Relaxed structures from a DFT study of the intrinsic stacking fault on (111) in a random zinc-blende Cd0.5Zn0.5Te alloy

They can include metastable forms and reference structures, such as a clean host or a free molecule. Learned potentials proposed many of the starting structures, and made any amorphous part.

The alloy (36 Cd, 72 Te and 36 Zn atoms), relaxed in r2SCAN:
144
Lattice="13.4349 -7.7567 0 0 15.5133 0 2.2392 1.2928 21.9608" pbc="T T T"
Zn 2.256 1.315 0.371
Zn 4.519 5.124 0.442
Cd 0.05 5.185 0.365
Zn 13.394 5.234 0.4
Cd 2.197 9.065 0.403
Cd 4.396 12.982 0.411
Cd 8.937 -2.535 0.542
Zn 6.715 1.351 0.457
Zn 11.152 1.381 0.47
Cd 6.677 8.934 0.478
Cd 11.27 8.977 0.544
Zn 8.971 5.11 0.576
Te 2.13 1.356 3.049
Te 6.798 1.315 3.109
Te 11.091 1.343 3.141
Te 4.624 5.262 3.098
Te 13.31 5.303 3.053
Te 13.46 -2.72 3.183
Te 2.345 9.131 3.229
Te 4.418 12.809 3.233
Te 8.94 -2.775 3.343
Te 8.954 5.189 3.251
Te 6.727 9.023 3.307
Te 11.187 9.035 3.376
Cd 4.465 2.608 4.048
Zn 13.436 -5.203 4.124
Cd 11.218 -1.316 4.137
Zn 8.917 2.625 4.064
Cd 13.412 2.679 4.071
Cd 2.277 6.446 4.108
Zn 6.762 6.489 4.102
Zn 11.162 6.462 4.082
Cd 6.676 -1.308 4.166
Zn 8.933 10.226 4.191
Zn 4.546 10.319 4.151
Cd 2.178 14.261 4.171
Te 11.307 6.367 6.743
Te 13.592 -5.146 6.807
Te 8.787 2.511 6.75
Te 6.667 6.565 6.775
Te 4.586 10.431 6.819
Te 4.431 2.469 6.884
Te 13.456 2.746 6.899
Te 2.162 6.406 6.921
Te 8.864 10.229 6.852
Te 11.347 -1.4 6.954
Te 6.566 -1.24 6.988
Te 2.234 14.24 7.013
Zn 6.627 1.293 7.749
Cd 11.168 1.312 7.74
Cd 11.274 9.016 7.727
Zn 13.511 -2.678 7.838
Cd 8.923 -2.604 7.759
Zn 2.244 1.28 7.819
Cd 8.939 5.183 7.764
Zn 13.454 5.232 7.796
Zn 6.663 9.043 7.761
Cd 2.295 9.084 7.786
Zn 4.428 12.912 7.81
Cd 4.483 5.121 7.865
Te 6.577 1.381 10.408
Te 13.615 -2.679 10.521
Te 2.25 1.389 10.493
Te 13.309 5.25 10.456
Te 6.596 8.977 10.454
Te 4.404 12.719 10.47
Te 8.956 -2.571 10.574
Te 11.177 1.311 10.553
Te 8.939 5.413 10.607
Te 2.334 8.919 10.606
Te 11.347 9.044 10.559
Te 4.51 5.145 10.7
Cd 6.601 -1.273 11.414
Zn 4.44 2.58 11.416
Cd 8.878 2.698 11.396
Zn 11.218 6.552 11.444
Cd 8.935 10.263 11.409
Zn 13.502 -5.178 11.453
Cd 11.314 -1.341 11.493
Cd 13.497 2.613 11.458
Zn 2.301 6.407 11.49
Zn 6.661 6.515 11.465
Zn 4.464 10.234 11.453
Cd 2.221 14.234 11.47
Te 13.395 -5.235 14.119
Te 4.448 2.401 14.072
Te 6.588 6.579 14.125
Te 11.346 6.566 14.102
Te 4.388 10.274 14.127
Te 6.583 -1.244 14.239
Te 8.962 2.626 14.194
Te 2.258 6.529 14.162
Te 9.052 10.464 14.219
Te 11.372 -1.33 14.319
Te 13.588 2.535 14.277
Te 2.257 14.177 14.313
Zn 11.287 -3.894 15.046
Cd 8.976 -0.03 15.129
Zn 13.54 0.01 15.112
Cd 2.258 3.857 15.09
Cd 6.62 3.907 15.077
Cd 11.283 3.928 15.073
Zn 4.414 7.788 15.103
Cd 8.977 7.782 15.074
Zn 13.517 7.779 15.069
Zn 2.296 11.612 15.118
Zn 4.43 -0.028 15.167
Cd 6.651 11.607 15.155
Te 11.207 -3.882 17.69
Te 13.599 7.853 17.74
Te 4.5 -0.023 17.848
Te 13.575 0.081 17.763
Te 4.436 7.706 17.815
Te 2.365 11.573 17.784
Te 8.818 0.093 17.943
Te 2.407 3.804 17.916
Te 6.594 3.821 17.905
Te 11.206 3.971 17.874
Te 8.804 7.823 17.885
Te 6.545 11.538 17.973
Cd 8.903 -2.616 18.712
Cd 13.499 -2.589 18.68
Zn 2.344 1.275 18.737
Zn 6.584 8.991 18.747
Zn 2.298 9.07 18.715
Zn 4.427 12.955 18.727
Zn 6.621 1.318 18.809
Cd 11.231 1.308 18.782
Zn 4.508 5.188 18.777
Cd 13.549 5.221 18.789
Cd 11.221 9.014 18.756
Cd 8.873 5.183 18.857
Te 2.372 1.257 21.41
Te 15.507 1.384 21.39
Te 4.614 5.132 21.445
Te 6.651 8.879 21.402
Te 4.314 13.011 21.383
Te 13.409 -2.622 21.486
Te 6.741 1.447 21.483
Te 8.93 12.887 21.519
Te 11.183 1.44 21.606
Te 13.425 5.217 21.628
Te 11.235 8.868 21.579
Te 8.997 5.184 21.673

The alloy (36 Cd, 72 Te and 36 Zn atoms), relaxed in r2SCAN:
144
Lattice="13.4349 -7.7567 0 0 15.5133 0 -2.2392 1.2928 21.9619" pbc="T T T"
Cd 2.192 9.062 0.34
Cd 8.938 -2.543 0.444
Zn 2.255 1.321 0.371
Zn 4.513 5.128 0.447
Cd 0.055 5.185 0.422
Zn 13.374 5.232 0.419
Cd 4.395 -2.533 0.463
Zn 6.712 1.354 0.5
Zn 11.157 1.38 0.452
Zn 8.982 5.118 0.541
Cd 6.678 8.94 0.543
Cd 11.258 8.959 0.509
Te 2.122 1.369 3.042
Te 11.107 1.339 3.117
Te 4.617 5.271 3.103
Te -0.165 13.046 3.08
Te 8.961 -2.803 3.235
Te 6.814 1.327 3.162
Te 0.03 5.038 3.245
Te 8.984 5.204 3.208
Te 2.335 9.131 3.161
Te 11.176 9.005 3.34
Te 4.436 12.805 3.29
Te 6.74 9.025 3.379
Zn 8.969 2.662 4.039
Cd 6.753 -1.335 4.144
Cd 11.174 -1.321 4.109
Zn -0.041 2.52 4.112
Cd 4.453 2.62 4.065
Cd 2.286 6.487 4.13
Zn 6.792 6.454 4.078
Cd -0.008 10.41 4.074
Cd 2.154 14.263 4.119
Zn 11.146 6.472 4.165
Zn 4.499 10.284 4.168
Zn 8.982 10.253 4.193
Te 8.979 2.725 6.721
Te 6.818 6.364 6.741
Te -0.032 2.466 6.792
Te 4.381 10.243 6.833
Te 9.1 -5.15 6.856
Te 11.107 -1.337 6.927
Te 4.303 2.518 6.897
Te 11.198 6.458 6.866
Te 2.191 6.594 6.944
Te 0.1 10.442 6.905
Te 6.856 -1.408 6.962
Te 2.079 14.276 6.951
Cd 6.736 1.311 7.725
Zn 8.993 5.202 7.702
Cd 6.773 9.01 7.737
Zn 11.221 9.007 7.746
Zn 9.027 -2.668 7.849
Zn 2.118 1.278 7.768
Cd 11.211 1.344 7.786
Cd 4.479 5.199 7.84
Zn 2.196 9.089 7.831
Zn -0.066 12.937 7.801
Cd 4.425 12.916 7.761
Cd -0.025 5.096 7.866
Te 11.214 -6.379 10.441
Te 2.079 1.374 10.421
Te 8.844 5.242 10.384
Te 9.134 -2.677 10.528
Te 6.724 1.321 10.542
Te 2.125 8.998 10.509
Te -0.083 12.741 10.464
Te 4.471 -2.563 10.574
Te 11.282 1.169 10.604
Te 6.863 9.041 10.566
Te 0.022 5.137 10.704
Te 4.469 5.412 10.667
Zn 9.035 -5.187 11.426
Zn -0.057 2.573 11.422
Cd 4.402 2.675 11.384
Zn 6.769 6.542 11.434
Cd 4.472 10.279 11.44
Cd 2.115 14.238 11.429
Cd 6.833 -1.329 11.488
Zn 11.254 -1.346 11.492
Cd 9.028 2.636 11.468
Zn 2.172 6.515 11.478
Cd 11.162 6.483 11.458
Zn -0.027 10.254 11.45
Te -0.037 2.397 14.074
Te 2.102 6.571 14.137
Te 6.885 6.563 14.093
Te -0.099 10.277 14.127
Te 8.922 10.278 14.101
Te 11.213 -1.223 14.164
Te 4.478 2.613 14.188
Te 4.578 10.465 14.244
Te 6.891 -1.327 14.315
Te 9.107 2.544 14.282
Te 11.211 6.422 14.305
Te 2.105 14.266 14.251
Zn 6.82 -3.891 15.045
Cd 11.211 -3.897 15.086
Cd 4.497 -0.034 15.144
Zn 9.058 0.014 15.105
Cd 2.14 3.896 15.085
Cd 6.792 3.927 15.067
Zn 11.252 3.862 15.123
Zn -0.067 7.792 15.109
Cd 4.506 7.769 15.059
Zn 9.044 7.786 15.069
Cd 2.165 11.601 15.16
Zn -0.051 15.483 15.168
Te 6.741 -3.871 17.689
Te 9.123 7.86 17.737
Te 9.093 0.085 17.757
Te 11.33 3.817 17.788
Te -0.036 7.707 17.819
Te 11.375 -3.958 17.911
Te 2.119 3.815 17.916
Te 6.725 3.978 17.868
Te 4.33 7.813 17.874
Te 0.028 15.491 17.851
Te 4.342 0.086 17.957
Te 2.061 11.534 17.977
Zn 11.306 -6.485 18.739
Cd 9.042 -2.585 18.673
Zn 11.254 1.307 18.708
Zn 2.119 8.988 18.749
Cd 6.737 9.021 18.739
Cd 4.421 12.884 18.71
Zn -0.049 12.963 18.741
Zn 2.149 1.314 18.83
Cd 6.751 1.319 18.779
Zn 0.032 5.189 18.782
Cd 9.075 5.223 18.768
Cd 4.395 5.18 18.873
Te -2.103 1.249 21.412
Te 11.02 1.366 21.38
Te 2.192 8.881 21.406
Te -0.168 13.029 21.398
Te 8.959 -2.629 21.476
Te 2.265 1.442 21.51
Te 0.13 5.139 21.452
Te 4.427 12.872 21.519
Te 6.695 1.454 21.604
Te 8.947 5.214 21.605
Te 6.734 8.877 21.561
Te 4.515 5.183 21.689

The alloy (36 Cd, 72 Te and 36 Zn atoms), relaxed in r2SCAN:
144
Lattice="13.4349 -7.7567 0 0 15.5133 0 0 -2.5856 21.9619" pbc="T T T"
Cd 4.405 -2.543 0.401
Zn 2.261 1.316 0.379
Zn 11.166 1.385 0.42
Zn 4.515 5.125 0.408
Cd 0.058 5.187 0.423
Zn 13.38 5.214 0.411
Cd 2.184 9.063 0.38
Cd 11.261 -6.553 0.469
Cd 8.94 -2.54 0.537
Zn 6.717 1.351 0.484
Zn 8.973 5.115 0.58
Cd 6.665 8.934 0.561
Te 6.813 1.326 3.144
Te 11.128 1.35 3.079
Te 2.134 1.365 3.055
Te 4.617 5.274 3.056
Te 13.286 5.261 3.07
Te 4.438 -2.72 3.221
Te 0.033 5.048 3.246
Te 2.312 9.14 3.206
Te 11.179 -6.508 3.294
Te 8.952 -2.783 3.338
Te 8.969 5.194 3.257
Te 6.716 9.016 3.4
Cd 4.469 2.641 4.045
Zn 8.985 2.619 4.025
Zn 13.388 -5.238 4.083
Cd 2.175 -1.274 4.088
Cd 11.199 -1.277 4.126
Zn 6.75 6.442 4.118
Cd 2.309 6.474 4.124
Zn 11.173 6.476 4.114
Zn 8.982 -5.298 4.181
Cd 6.689 -1.314 4.164
Cd 13.402 2.652 4.161
Zn 4.483 10.314 4.182
Te 9.071 2.499 6.703
Te 9.096 -5.303 6.836
Te 13.359 -5.236 6.755
Te 6.623 6.344 6.791
Te 11.341 6.477 6.795
Te 2.186 -1.396 6.916
Te 11.226 -1.131 6.942
Te 4.416 2.717 6.88
Te 2.354 6.558 6.941
Te 4.334 10.391 6.855
Te 6.542 -1.343 6.981
Te 0.001 10.365 7.008
Cd 8.959 -2.621 7.744
Cd 9.018 5.14 7.715
Cd 6.673 9.025 7.705
Zn 11.279 -6.545 7.758
Zn 4.359 -2.625 7.775
Cd 6.719 1.37 7.825
Zn 11.212 1.373 7.795
Cd 0.05 5.155 7.776
Zn 4.451 5.192 7.82
Zn 13.433 5.159 7.814
Zn 2.211 9.067 7.812
Cd 2.199 1.265 7.874
Te 4.313 -2.528 10.431
Te 11.381 -6.545 10.459
Te 11.066 1.379 10.457
Te 4.377 5.112 10.498
Te 9.103 5.169 10.548
Te 2.17 8.862 10.474
Te 6.719 9.071 10.524
Te 0.001 13.027 10.49
Te 8.951 -2.588 10.559
Te 0.1 5.026 10.598
Te 2.261 1.269 10.706
Te 6.707 1.54 10.66
Zn 2.187 -1.3 11.422
Cd 11.267 -1.268 11.444
Cd 6.634 -1.204 11.369
Zn 2.223 6.366 11.442
Cd 6.716 6.411 11.421
Zn 11.256 6.476 11.424
Cd 4.376 10.342 11.444
Cd 9.082 -5.24 11.482
Zn 0.051 2.524 11.497
Zn 4.417 2.638 11.481
Cd 13.413 2.606 11.473
Zn 8.987 2.686 11.465
Te 2.206 -1.475 14.078
Te 4.341 2.694 14.137
Te 9.111 2.696 14.116
Te 2.141 6.397 14.121
Te 11.153 6.41 14.098
Te 6.719 -1.261 14.178
Te 0.011 2.647 14.165
Te 6.816 6.595 14.228
Te 9.131 -5.214 14.309
Te 11.348 -1.34 14.266
Te 0.016 10.303 14.316
Te 4.351 10.385 14.259
Cd 6.744 -3.907 15.137
Zn 11.294 -3.865 15.102
Cd 0.013 -0.025 15.094
Cd 4.385 0.02 15.086
Cd 9.037 0.046 15.058
Zn 2.167 3.911 15.102
Cd 6.732 3.907 15.068
Zn 11.281 3.917 15.068
Zn 0.053 7.736 15.117
Zn 9.054 7.743 15.056
Cd 4.404 7.718 15.16
Zn 2.191 11.608 15.167
Te 11.359 3.993 17.739
Te 8.979 7.761 17.698
Te 11.33 -3.79 17.753
Te 2.201 3.83 17.813
Te 0.126 7.696 17.781
Te 2.267 11.615 17.848
Te 0.167 -0.076 17.919
Te 4.357 -0.056 17.914
Te 8.966 0.092 17.862
Te 6.56 3.944 17.881
Te 6.582 -3.79 17.952
Te 4.305 7.663 17.977
Cd 11.27 -6.452 18.688
Zn 0.06 5.187 18.702
Cd 6.668 9.011 18.719
Zn 2.185 9.081 18.727
Zn 0.112 12.907 18.742
Zn 4.388 -2.558 18.819
Cd 8.989 -2.565 18.787
Zn 2.264 1.311 18.777
Cd 11.307 1.353 18.763
Zn 4.348 5.12 18.753
Cd 8.969 5.14 18.754
Cd 6.64 1.305 18.86
Te 13.269 -2.514 21.371
Te 2.364 1.254 21.447
Te 4.418 5.012 21.408
Te 2.071 9.135 21.382
Te 0.146 12.874 21.414
Te 11.185 -6.49 21.492
Te 4.507 -2.435 21.497
Te 6.699 8.987 21.529
Te 8.94 -2.44 21.611
Te 11.177 1.344 21.601
Te 8.961 4.99 21.576
Te 6.762 1.301 21.678

The alloy (36 Cd, 72 Te and 36 Zn atoms), relaxed in r2SCAN:
144
Lattice="13.4349 -7.7567 0 0 15.5133 0 -2.2392 1.2928 21.9652" pbc="T T T"
Zn 2.257 1.319 0.395
Zn 11.16 1.375 0.435
Zn 4.521 5.122 0.434
Cd 0.061 5.18 0.405
Zn 13.387 5.233 0.413
Cd 2.194 9.064 0.357
Cd 4.395 12.973 0.443
Cd 8.936 -2.528 0.481
Zn 6.726 1.365 0.475
Cd 6.67 8.948 0.537
Cd 11.264 8.962 0.498
Zn 8.972 5.122 0.572
Te 11.113 1.328 3.098
Te 2.118 1.365 3.075
Te 6.837 1.351 3.132
Te 4.627 5.254 3.086
Te -0.138 13.056 3.068
Te 0.041 5.034 3.227
Te 8.955 5.213 3.248
Te 2.337 9.132 3.18
Te 8.939 -2.76 3.276
Te 11.172 9.008 3.326
Te 4.423 12.788 3.268
Te 6.727 9.052 3.374
Zn 8.994 2.654 4.047
Cd -0.019 10.417 4.045
Cd 6.692 -1.292 4.118
Cd 11.202 -1.321 4.109
Zn -0.058 2.53 4.121
Cd 4.471 2.603 4.06
Cd 2.303 6.473 4.099
Zn 6.75 6.495 4.097
Zn 11.155 6.464 4.118
Cd 2.179 -1.259 4.155
Zn 4.496 10.292 4.207
Zn 8.981 10.265 4.157
Te 9.122 2.654 6.724
Te 9.064 -5.122 6.802
Te -0.101 2.485 6.797
Te 11.302 6.393 6.788
Te 6.61 6.533 6.755
Te 11.252 -1.451 6.922
Te 6.594 -1.217 6.925
Te 4.462 2.444 6.889
Te 2.347 6.491 6.907
Te 4.336 10.28 6.877
Te 0.017 10.444 6.87
Te 2.204 14.202 6.991
Cd 6.763 3.881 7.728
Zn 11.269 3.904 7.712
Cd 8.984 7.73 7.735
Cd 6.693 11.601 7.739
Zn -0.023 15.496 7.72
Zn 11.227 -3.954 7.816
Zn 4.401 -0.042 7.8
Cd 8.995 0.015 7.764
Cd 2.176 3.826 7.811
Cd 0.029 7.79 7.837
Zn 4.477 7.761 7.796
Zn 2.196 11.637 7.79
Te 4.492 -0.015 10.449
Te -0.06 0.159 10.38
Te 11.341 3.861 10.389
Te 11.176 -3.882 10.529
Te 4.446 7.584 10.485
Te 2.126 11.534 10.459
Te 9.125 -0.057 10.58
Te 2.05 3.964 10.632
Te 6.78 4.023 10.558
Te 8.873 7.82 10.569
Te 6.835 11.539 10.556
Te -0.006 7.744 10.66
Zn -0.092 2.599 11.415
Cd 4.439 2.654 11.377
Zn 6.718 6.535 11.435
Zn -0.033 10.29 11.427
Cd 4.472 10.26 11.408
Cd 2.146 14.218 11.392
Zn 9.008 -5.184 11.454
Cd 6.778 -1.317 11.494
Zn 11.261 -1.348 11.474
Cd 9.058 2.615 11.47
Zn 2.189 6.488 11.464
Cd 11.198 6.475 11.482
Te -0.047 2.402 14.076
Te 2.113 6.558 14.132
Te 6.849 6.585 14.102
Te -0.12 10.279 14.116
Te 8.907 10.285 14.131
Te 11.221 -1.239 14.157
Te 4.5 2.616 14.189
Te 4.559 10.485 14.218
Te 2.1 14.263 14.223
Te 6.869 -1.32 14.324
Te 9.112 2.535 14.287
Te 11.208 6.417 14.326
Zn 6.798 -3.885 15.053
Cd 11.206 -3.902 15.111
Zn 9.059 0.001 15.098
Cd 2.149 3.882 15.08
Cd 6.806 3.943 15.067
Zn 11.245 3.858 15.142
Zn -0.062 7.785 15.095
Cd 4.483 7.799 15.075
Zn 9.029 7.786 15.073
Cd 4.475 -0.028 15.152
Cd 2.143 11.604 15.152
Zn -0.051 15.484 15.164
Te 6.728 -3.872 17.696
Te 9.119 7.859 17.745
Te 9.095 0.079 17.75
Te 11.318 3.816 17.801
Te -0.036 7.706 17.811
Te 0.029 15.493 17.848
Te 11.365 -3.954 17.93
Te 2.117 3.814 17.913
Te 6.729 3.98 17.868
Te 4.323 7.827 17.884
Te 4.331 0.091 17.962
Te 2.055 11.538 17.97
Zn 11.306 -6.486 18.74
Cd 9.025 -2.583 18.686
Zn 11.255 1.302 18.706
Cd 4.413 12.889 18.713
Zn -0.054 12.963 18.734
Zn 2.142 1.32 18.842
Cd 6.752 1.315 18.763
Zn 0.032 5.189 18.782
Cd 9.068 5.228 18.793
Zn 2.108 8.994 18.755
Cd 6.735 9.021 18.755
Cd 4.395 5.185 18.854
Te -2.094 1.251 21.414
Te 11.029 1.364 21.378
Te 2.187 8.882 21.41
Te -0.166 13.021 21.389
Te 8.947 -2.62 21.489
Te 2.267 1.445 21.522
Te 0.137 5.13 21.453
Te 4.44 12.88 21.521
Te 6.701 1.452 21.587
Te 8.944 5.221 21.63
Te 6.731 8.877 21.577
Te 4.524 5.189 21.671

The alloy (36 Cd, 72 Te and 36 Zn atoms), relaxed in r2SCAN:
144
Lattice="13.4349 -7.7567 0 0 15.5133 0 0 -2.5856 21.962" pbc="T T T"
Cd 4.395 -2.537 0.446
Zn 2.256 1.321 0.373
Zn 11.164 1.381 0.441
Zn 4.524 5.123 0.425
Cd 0.051 5.18 0.417
Zn 13.386 5.234 0.406
Cd 2.187 9.071 0.364
Cd 11.26 -6.548 0.504
Cd 8.93 -2.521 0.502
Zn 6.729 1.362 0.471
Cd 6.666 8.945 0.547
Zn 8.969 5.128 0.574
Te 2.121 1.368 3.048
Te 6.844 1.342 3.128
Te 11.117 1.333 3.106
Te 4.634 5.253 3.076
Te 13.301 5.293 3.06
Te 0.018 5.023 3.24
Te 2.317 9.134 3.189
Te 11.167 -6.501 3.332
Te 8.922 -2.752 3.298
Te 4.423 -2.72 3.271
Te 8.959 5.22 3.252
Te 6.72 9.037 3.384
Cd 4.476 2.599 4.024
Zn 8.993 2.662 4.036
Zn 13.388 -5.249 4.121
Cd 11.187 -1.311 4.13
Cd 2.175 -1.246 4.133
Cd 13.404 2.67 4.092
Cd 2.296 6.458 4.064
Zn 6.75 6.48 4.127
Zn 11.171 6.466 4.111
Zn 8.966 -5.247 4.162
Cd 6.677 -1.284 4.168
Zn 4.488 10.291 4.19
Te 9.107 2.677 6.71
Te 13.367 -5.31 6.799
Te 9.047 -5.117 6.804
Te 4.46 2.444 6.847
Te 11.333 6.398 6.782
Te 6.603 6.506 6.793
Te 11.227 -1.427 6.945
Te 13.429 2.722 6.922
Te 2.343 6.464 6.869
Te 4.319 10.287 6.852
Te 2.196 -1.273 6.965
Te 6.562 -1.196 6.982
Zn 11.262 -3.97 7.722
Cd 6.666 -3.912 7.746
Cd 9.005 7.718 7.688
Zn 13.419 -7.793 7.819
Zn 4.357 0.002 7.841
Cd 8.97 0.06 7.788
Cd 2.198 3.812 7.814
Cd 6.74 3.839 7.774
Zn 11.219 3.933 7.751
Cd 0.05 7.792 7.798
Zn 4.446 7.767 7.759
Zn 2.207 11.689 7.752
Te 11.375 -3.97 10.397
Te 11.099 3.952 10.437
Te 4.377 7.656 10.435
Te 2.216 11.787 10.408
Te 13.4 -7.752 10.524
Te 4.291 0.092 10.508
Te 9.07 7.658 10.513
Te 6.756 -3.908 10.564
Te 9.02 0.154 10.607
Te 6.678 3.69 10.614
Te 2.226 3.853 10.641
Te 0.168 7.748 10.608
Zn 2.165 -1.263 11.371
Cd 11.277 -1.342 11.444
Cd 6.655 -1.204 11.373
Zn 0.044 2.541 11.448
Cd 6.713 6.401 11.411
Zn 11.232 6.435 11.414
Cd 4.401 10.31 11.434
Cd 9.085 -5.21 11.487
Zn 4.398 2.572 11.474
Zn 8.992 2.668 11.458
Cd 13.414 2.671 11.493
Zn 2.258 6.386 11.472
Te 2.2 -1.467 14.043
Te 0.015 2.647 14.134
Te 4.342 2.66 14.137
Te 9.115 2.712 14.117
Te 11.15 6.395 14.099
Te 6.73 -1.25 14.188
Te 2.149 6.383 14.15
Te 6.806 6.613 14.222
Te 9.13 -5.205 14.314
Te 11.347 -1.371 14.271
Te 0.009 10.309 14.335
Te 4.338 10.377 14.256
Zn 9.054 7.743 15.047
Cd 6.732 -3.904 15.128
Zn 11.303 -3.885 15.118
Cd 0.011 -0.023 15.078
Cd 4.379 -0.006 15.102
Cd 9.053 0.058 15.052
Zn 2.173 3.888 15.104
Cd 6.722 3.916 15.051
Zn 11.279 3.919 15.097
Zn 0.049 7.727 15.114
Cd 4.4 7.721 15.188
Zn 2.186 11.621 15.159
Te 8.974 7.762 17.691
Te 11.339 -3.806 17.763
Te 2.201 3.822 17.816
Te 11.355 3.987 17.76
Te 0.123 7.694 17.784
Te 2.268 11.62 17.845
Te 6.579 -3.789 17.946
Te 0.171 -0.076 17.905
Te 4.356 -0.066 17.925
Te 8.974 0.097 17.856
Te 6.559 3.945 17.868
Te 4.303 7.659 17.997
Cd 11.27 -6.47 18.691
Zn 0.061 5.185 18.708
Cd 6.666 9.016 18.72
Zn 2.182 9.087 18.726
Zn 0.112 12.912 18.737
Zn 4.389 -2.567 18.835
Cd 8.993 -2.564 18.763
Zn 2.264 1.308 18.782
Cd 6.644 1.306 18.846
Cd 11.31 1.347 18.787
Zn 4.349 5.109 18.756
Cd 8.963 5.144 18.754
Te 13.267 -2.513 21.38
Te 4.421 5.007 21.411
Te 2.073 9.148 21.383
Te 0.139 12.891 21.408
Te 11.177 -6.495 21.493
Te 4.509 -2.434 21.513
Te 2.369 1.259 21.45
Te 6.681 9.002 21.529
Te 8.945 -2.425 21.587
Te 11.18 1.346 21.625
Te 8.966 5.003 21.576
Te 6.766 1.31 21.665

The alloy (36 Cd, 72 Te and 36 Zn atoms), relaxed in r2SCAN:
144
Lattice="13.4349 -7.7567 0 0 15.5133 0 2.2392 1.2928 21.9614" pbc="T T T"
Zn 2.253 1.314 0.376
Zn 4.521 5.125 0.42
Cd 0.059 5.182 0.419
Zn 13.388 5.231 0.413
Cd 2.186 9.058 0.36
Cd 4.388 12.976 0.436
Cd 8.929 -2.534 0.5
Zn 6.73 1.361 0.477
Zn 11.161 1.381 0.454
Cd 6.674 8.947 0.529
Cd 11.257 8.969 0.506
Zn 8.97 5.123 0.58
Te 6.848 1.346 3.135
Te 11.12 1.344 3.121
Te 2.123 1.358 3.051
Te 4.635 5.263 3.069
Te 13.301 5.298 3.069
Te 13.476 -2.721 3.241
Te 2.32 9.126 3.184
Te 8.936 -2.762 3.298
Te 8.96 5.218 3.255
Te 11.171 9.025 3.337
Te 4.42 12.793 3.258
Te 6.733 9.046 3.364
Cd 4.474 2.608 4.01
Zn 13.399 -5.235 4.116
Cd 6.685 -1.295 4.136
Cd 11.198 -1.309 4.112
Zn 8.993 2.664 4.068
Cd 13.42 2.674 4.097
Cd 2.314 6.462 4.104
Zn 6.753 6.493 4.104
Zn 11.163 6.478 4.106
Zn 4.497 10.287 4.16
Zn 8.968 10.263 4.19
Cd 2.178 14.259 4.154
Te 9.105 2.678 6.749
Te 13.383 -5.287 6.791
Te 4.452 2.453 6.832
Te 11.312 6.418 6.774
Te 6.606 6.529 6.764
Te 4.337 10.272 6.818
Te 9.039 10.381 6.841
Te 11.243 -1.431 6.923
Te 6.569 -1.224 6.946
Te 13.457 2.72 6.928
Te 2.375 6.463 6.913
Te 2.202 14.218 6.989
Zn 11.263 -3.969 7.716
Cd 6.716 3.877 7.749
Zn 11.25 3.951 7.728
Zn 4.384 -0.001 7.786
Cd 8.97 0.025 7.761
Cd 13.494 0.027 7.793
Cd 8.984 7.702 7.76
Zn 13.415 7.735 7.765
Zn 4.48 7.785 7.79
Cd 6.648 11.592 7.775
Zn 2.255 11.656 7.773
Cd 2.208 3.811 7.874
Te 11.316 -3.986 10.39
Te 4.42 0.165 10.434
Te 11.235 4.023 10.404
Te 13.33 7.821 10.447
Te 2.402 11.61 10.435
Te 4.48 7.737 10.488
Te 13.604 -0.064 10.604
Te 8.985 -0.005 10.577
Te 6.536 3.961 10.586
Te 8.904 7.564 10.598
Te 6.6 11.522 10.6
Te 2.205 3.883 10.707
Zn 13.429 -5.206 11.438
Cd 6.619 -1.288 11.446
Cd 13.496 2.632 11.419
Cd 8.932 2.697 11.392
Zn 11.214 6.502 11.39
Zn 4.442 10.23 11.448
Cd 8.998 10.27 11.407
Cd 11.279 -1.377 11.49
Zn 4.414 2.603 11.452
Zn 2.335 6.457 11.481
Zn 6.616 6.471 11.454
Cd 2.207 14.251 11.466
Te 13.362 -5.247 14.117
Te 4.45 2.403 14.106
Te 6.565 6.562 14.12
Te 11.346 6.564 14.063
Te 4.349 10.253 14.129
Te 13.576 2.537 14.248
Te 8.986 2.638 14.198
Te 2.278 6.534 14.161
Te 9.059 10.485 14.22
Te 6.581 -1.251 14.271
Te 11.36 -1.343 14.321
Te 2.248 14.176 14.314
Cd 8.969 7.781 15.026
Zn 11.283 -3.895 15.087
Cd 8.975 -0.02 15.136
Zn 13.538 0.008 15.08
Cd 2.235 3.852 15.076
Cd 6.634 3.899 15.098
Cd 11.296 3.946 15.085
Zn 4.413 7.781 15.135
Zn 13.504 7.773 15.07
Zn 2.273 11.609 15.121
Cd 6.626 11.584 15.137
Zn 4.422 -0.032 15.18
Te 11.211 -3.872 17.72
Te 13.573 0.084 17.737
Te 13.593 7.856 17.739
Te 4.442 7.705 17.832
Te 8.801 7.821 17.848
Te 2.359 11.572 17.786
Te 4.5 -0.021 17.859
Te 2.403 3.803 17.907
Te 6.598 3.818 17.923
Te 11.214 3.98 17.879
Te 8.819 0.096 17.952
Te 6.537 11.534 17.96
Cd 8.887 -2.617 18.708
Cd 13.512 -2.573 18.689
Zn 2.34 1.276 18.736
Zn 6.597 8.994 18.748
Cd 11.205 9.01 18.748
Zn 2.292 9.063 18.706
Zn 4.424 12.955 18.727
Zn 6.625 1.317 18.833
Cd 11.236 1.313 18.773
Zn 4.501 5.182 18.781
Cd 13.554 5.23 18.797
Cd 8.878 5.193 18.853
Te 2.372 1.251 21.41
Te 15.499 1.363 21.379
Te 4.607 5.131 21.45
Te 6.666 8.886 21.402
Te 4.308 13.015 21.383
Te 13.423 -2.614 21.493
Te 6.748 1.445 21.511
Te 8.914 12.882 21.518
Te 11.185 1.448 21.597
Te 13.421 5.222 21.633
Te 11.211 8.873 21.571
Te 9.004 5.187 21.669
